Relaxed structures: I4/m Ti5Te4(110) on P63/mmc Ru(10-10)

3 cells of Ti5Te4(110) on 7 of Ru(10-10), with [1-1-3] along [1-21-6]; the film is strained by +3.7% and −3.4% in the plane and +0.1% along its normal. The learned potential PET-MAD placed the film on the substrate, for up to three pairs of terminations. DFT then relaxed up to 6 Å on each side of the interface, with the rest of the substrate held and the rest of the film rigid, and the same atoms of each slab alone.

The interface (70 Ru, 24 Te and 30 Ti atoms), relaxed in r2SCAN+rVV10:
124
Lattice="2.6992 8.5338 0 -8.0975 4.2669 0 0 0 38.4" pbc="T T F"
Ru -5.397 3.196 7.285
Ru -2.698 3.196 7.285
Ru 0.001 3.196 7.285
Ru -5.397 7.463 7.285
Ru -2.698 7.463 7.285
Ru 0.001 7.463 7.285
Ru -5.397 11.73 7.285
Ru -1.348 1.063 7.946
Ru -6.746 5.33 7.946
Ru -4.047 5.33 7.946
Ru -1.348 5.33 7.946
Ru 1.352 5.33 7.946
Ru -4.047 9.597 7.946
Ru -1.348 9.597 7.946
Ru -4.05 3.199 9.47
Ru -1.35 3.199 9.47
Ru -6.749 7.466 9.47
Ru -4.05 7.466 9.47
Ru -1.35 7.466 9.47
Ru 1.349 7.466 9.47
Ru -4.05 11.732 9.47
Ru 0 1.065 10.239
Ru -5.399 5.332 10.239
Ru -2.699 5.332 10.239
Ru 0 5.332 10.239
Ru -5.399 9.598 10.239
Ru -2.699 9.598 10.239
Ru 0 9.598 10.239
Ru -5.399 3.2 11.824
Ru -2.7 3.2 11.824
Ru -0.001 3.2 11.824
Ru -5.399 7.466 11.824
Ru -2.7 7.466 11.824
Ru -0.001 7.466 11.824
Ru -5.399 11.733 11.824
Ru -1.351 1.06 12.592
Ru -6.748 5.339 12.578
Ru -4.044 5.343 12.577
Ru -1.346 5.332 12.578
Ru 1.352 5.334 12.601
Ru -4.046 9.598 12.586
Ru -1.351 9.599 12.578
Ru -4.029 3.207 14.149
Ru -4.045 11.729 14.137
Ru -1.35 3.199 14.167
Ru -6.747 7.468 14.177
Ru -4.027 7.488 14.181
Ru -1.358 7.47 14.17
Ru 1.346 7.459 14.185
Ru -0.004 1.05 14.924
Ru -5.394 5.334 14.873
Ru -2.691 5.337 14.898
Ru 0.019 5.335 14.878
Ru -2.688 9.615 14.936
Ru 0.002 9.587 14.94
Ru -5.399 9.596 14.95
Ru -5.394 3.199 16.396
Ru -2.666 3.202 16.441
Ru -0.039 3.2 16.422
Ru -2.7 7.504 16.432
Ru 0.024 7.447 16.484
Ru -5.341 7.487 16.48
Ru -5.388 11.712 16.476
Ru -6.718 5.373 17.115
Ru -1.335 1.032 17.171
Ru 1.331 5.247 17.191
Ru -4.046 5.277 17.174
Ru -1.351 5.337 17.201
Ru -1.346 9.699 17.249
Ru -4.043 9.705 17.318
Ti -5.673 3.705 18.854
Ti 1.695 6.973 18.926
Te -1.052 7.794 19.054
Te -4.815 6.614 19.25
Ti -2.361 5.306 19.305
Te 0.004 0.985 19.376
Te 0.443 4.494 19.75
Te -3.234 2.822 20.004
Te -4.048 9.927 20.016
Ti 0.551 9.094 21.11
Ti -2.993 7.6 21.17
Ti -6.71 6.585 21.257
Ti -0.338 6.57 21.504
Ti -4.272 5.022 21.575
Ti -4.902 12.205 21.552
Ti -1.435 4 21.909
Ti -6.012 9.552 21.953
Ti -2.406 10.928 22.006
Te -0.496 1.616 23.146
Te -1.333 8.682 23.146
Te -4.923 7.303 23.197
Ti -6.03 4.809 23.786
Ti -2.431 6.231 23.786
Ti 1.168 7.653 23.786
Te -3.483 3.674 23.965
Te 0.116 5.096 23.965
Te -4.383 10.786 23.965
Te -6.46 5.843 26.323
Te -2.861 7.266 26.323
Te 0.737 8.688 26.323
Ti -3.91 4.709 26.504
Ti -0.311 6.132 26.504
Ti -4.809 11.821 26.504
Te -1.371 3.62 27.116
Te -5.869 9.309 27.116
Te -2.271 10.731 27.116
Ti -0.366 1.371 28.335
Ti -4.865 7.061 28.335
Ti -1.266 8.483 28.335
Ti -5.858 4.374 28.68
Ti -2.259 5.796 28.68
Ti 1.34 7.218 28.68
Ti -3.249 3.097 29.151
Ti 0.35 4.52 29.151
Ti -4.149 10.209 29.151
Te -6.747 6.55 30.387
Te -3.148 7.972 30.387
Te 0.451 9.394 30.387
Ti -4.202 5.437 30.66
Ti -0.604 6.859 30.66
Ti -5.102 12.549 30.66
Te -5.284 2.958 31.156
Te -1.685 4.38 31.156
Te -6.184 10.07 31.156

The strained slab of I4/m Ti5Te4(110) alone (24 Te and 30 Ti atoms), relaxed in r2SCAN+rVV10:
54
Lattice="2.6992 8.5338 0 -8.0975 4.2669 0 0 0 25.6" pbc="T T F"
Te -0.084 0.835 6.8
Te -4.582 6.525 6.8
Te -0.983 7.947 6.8
Ti -5.666 4.046 7.341
Ti -2.067 5.468 7.341
Ti 1.531 6.89 7.341
Te -3.131 2.95 7.551
Te 0.468 4.372 7.551
Te -4.031 10.061 7.551
Ti -6.634 6.432 8.776
Ti -3.035 7.854 8.776
Ti 0.564 9.277 8.776
Ti -4.007 5.107 9.263
Ti -0.408 6.529 9.263
Ti -4.907 12.218 9.263
Ti -1.397 3.833 9.606
Ti -5.896 9.522 9.606
Ti -2.297 10.944 9.606
Te -0.396 1.595 10.806
Te -4.894 7.284 10.806
Te -1.295 8.706 10.806
Ti -5.958 4.787 11.443
Ti -2.359 6.209 11.443
Ti 1.24 7.631 11.443
Te -3.41 3.652 11.623
Te 0.188 5.074 11.623
Te -4.31 10.763 11.623
Te -6.388 5.821 13.98
Te -2.789 7.243 13.98
Te 0.81 8.665 13.98
Ti -3.837 4.687 14.161
Ti -0.238 6.109 14.161
Ti -4.737 11.798 14.161
Te -1.298 3.598 14.773
Te -5.797 9.287 14.773
Te -2.198 10.709 14.773
Ti -0.294 1.349 15.992
Ti -4.792 7.038 15.992
Ti -1.193 8.461 15.992
Ti -5.786 4.351 16.338
Ti -2.187 5.774 16.338
Ti 1.412 7.196 16.338
Ti -3.177 3.075 16.809
Ti 0.422 4.497 16.809
Ti -4.077 10.187 16.809
Te -6.675 6.527 18.045
Te -3.076 7.949 18.045
Te 0.523 9.372 18.045
Ti -4.13 5.415 18.317
Ti -0.531 6.837 18.317
Ti -5.03 12.526 18.317
Te -5.212 2.936 18.813
Te -1.613 4.358 18.813
Te -6.112 10.047 18.813
